Relaxed structures: Fm-3m NaBr(100) on F-43m AlAs(100)

2 cells of NaBr(100) on 2 of AlAs(100), with [010] along [001]; the film is strained by −3.8% and −3.8% in the plane and +1.5% along its normal. The learned potential PET-MAD placed the film on the substrate, for up to three pairs of terminations. DFT then relaxed up to 6 Å on each side of the interface, with the rest of the substrate held and the rest of the film rigid, and the same atoms of each slab alone.

The interface (14 Al, 14 As, 14 Br and 14 Na atoms), relaxed in r2SCAN+rVV10:
56
Lattice="4.0073 4.0073 0 -4.0073 4.0073 0 0 0 51.2" pbc="T T F"
As -2.002 3.728 6.609
As 2.004 4.293 6.612
Al 2.007 2.007 6.788
Al -4.006 4.005 8.081
Al 0 4.005 8.081
As 0.015 2 9.531
As -0.015 6.009 9.531
Al -2.004 2.004 10.944
Al 2.004 2.004 10.944
As -2.004 4.007 12.361
As 2.004 4.007 12.361
Al 0 0 13.777
Al 0 4.007 13.777
As 0 2.004 15.194
As 0 6.011 15.194
Al -2.004 2.004 16.611
Al 2.004 2.004 16.611
As -2.004 4.007 18.028
As 2.004 4.007 18.028
Al 0 0 19.441
Al 0 4.007 19.437
As 0 2.007 20.858
As 0 6.008 20.858
Al -2.003 2.003 22.281
Al 2.004 2.003 22.281
As -2.274 4.007 23.74
As 2.277 4.007 23.739
Al 0.001 4.004 24.218
Br 0.004 2.188 26.639
Br 0.002 5.831 26.643
Na -2.216 4.008 26.694
Na 2.223 4.012 26.691
Br 2.062 4.01 29.649
Na 0.008 2.065 29.66
Br -2.05 4.008 29.65
Na 0.005 5.954 29.663
Br 0.008 2.005 32.64
Na -1.996 4.009 32.64
Na 2.012 4.009 32.64
Br 0.008 6.013 32.64
Na 0.008 2.005 35.63
Br -1.996 4.009 35.63
Br 2.012 4.009 35.63
Na 0.008 6.013 35.63
Br 0.008 2.005 38.62
Na -1.996 4.009 38.62
Na 2.012 4.009 38.62
Br 0.008 6.013 38.62
Na 0.014 2.006 41.633
Br -1.991 4.008 41.59
Br 2.016 4.008 41.59
Na 0.014 6.013 41.633
Na -1.992 4.006 44.523
Na 2.016 4.006 44.523
Br 0.012 2.002 44.68
Br 0.012 6.009 44.68

The strained slab of Fm-3m NaBr(100) alone (14 Br and 14 Na atoms), relaxed in r2SCAN+rVV10:
28
Lattice="4.0073 4.0073 0 -4.0073 4.0073 0 0 0 32" pbc="T T F"
Br 0.011 2.001 6.953
Br 0.01 6.01 6.96
Na -1.996 4.01 7.118
Na 2.013 4.007 7.123
Na 0.013 2 9.974
Br -1.993 4 10.041
Br 2.013 4.004 10.04
Na 0.005 6.008 9.995
Br 0.01 2.002 13.006
Na -1.993 4.006 13.006
Na 2.014 4.006 13.006
Br 0.01 6.01 13.006
Na 0.01 2.002 15.996
Br -1.993 4.006 15.996
Br 2.014 4.006 15.996
Na 0.01 6.01 15.996
Br 0.01 2.002 18.987
Na -1.993 4.006 18.987
Na 2.014 4.006 18.987
Br 0.01 6.01 18.987
Na 0.017 2.003 21.999
Br -1.989 4.005 21.956
Br 2.018 4.005 21.956
Na 0.017 6.011 21.999
Na -1.989 4.004 24.89
Na 2.018 4.004 24.89
Br 0.014 1.999 25.047
Br 0.014 6.006 25.047

The interface (14 Al, 14 As, 14 Br and 14 Na atoms), relaxed in r2SCAN+rVV10:
56
Lattice="4.0073 4.0073 0 -4.0073 4.0073 0 0 0 56" pbc="T T F"
As -2.001 3.984 7.314
Al -3.483 4.006 9.107
Al -0.526 4.009 9.11
As 0.004 2.005 10.422
As 0 6.012 10.425
Al 2.004 2.027 11.854
Al 2.005 5.987 11.851
As -2.004 4.007 13.263
As 2.004 4.007 13.263
Al 0 0 14.68
Al 0 4.007 14.68
As 0 2.004 16.097
As 0 6.011 16.097
Al -2.004 2.004 17.514
Al 2.004 2.004 17.514
As -2.004 4.007 18.93
As 2.004 4.007 18.93
Al 0 0 20.347
Al 0 4.007 20.347
As -0.014 6.011 21.75
As 0.019 2.004 21.771
Al 1.987 6.011 23.142
Al -1.977 6.011 23.211
As -2.026 3.969 24.612
As 1.981 4.045 24.613
Al -0.017 0.514 25.941
Al -0.017 3.493 25.942
As 0.426 2.003 27.651
Br -2.195 3.999 30.678
Br 1.812 3.999 30.679
Na -0.201 1.995 30.82
Na -0.192 6.002 30.823
Br -0.173 1.995 33.747
Na -2.176 3.999 33.697
Na 1.831 3.998 33.697
Br -0.173 6.002 33.746
Na -0.171 1.994 36.723
Br -2.174 3.998 36.723
Br 1.833 3.998 36.723
Na -0.171 6.002 36.723
Br -0.171 1.994 39.714
Na -2.174 3.998 39.714
Na 1.833 3.998 39.714
Br -0.171 6.002 39.714
Na -0.171 1.994 42.704
Br -2.174 3.998 42.704
Br 1.833 3.998 42.704
Na -0.171 6.002 42.704
Br -0.166 1.993 45.673
Na -2.168 3.999 45.716
Na 1.839 3.999 45.716
Br -0.166 6 45.673
Na -0.167 1.992 48.607
Na -0.167 5.999 48.607
Br -2.171 3.994 48.764
Br 1.837 3.994 48.764
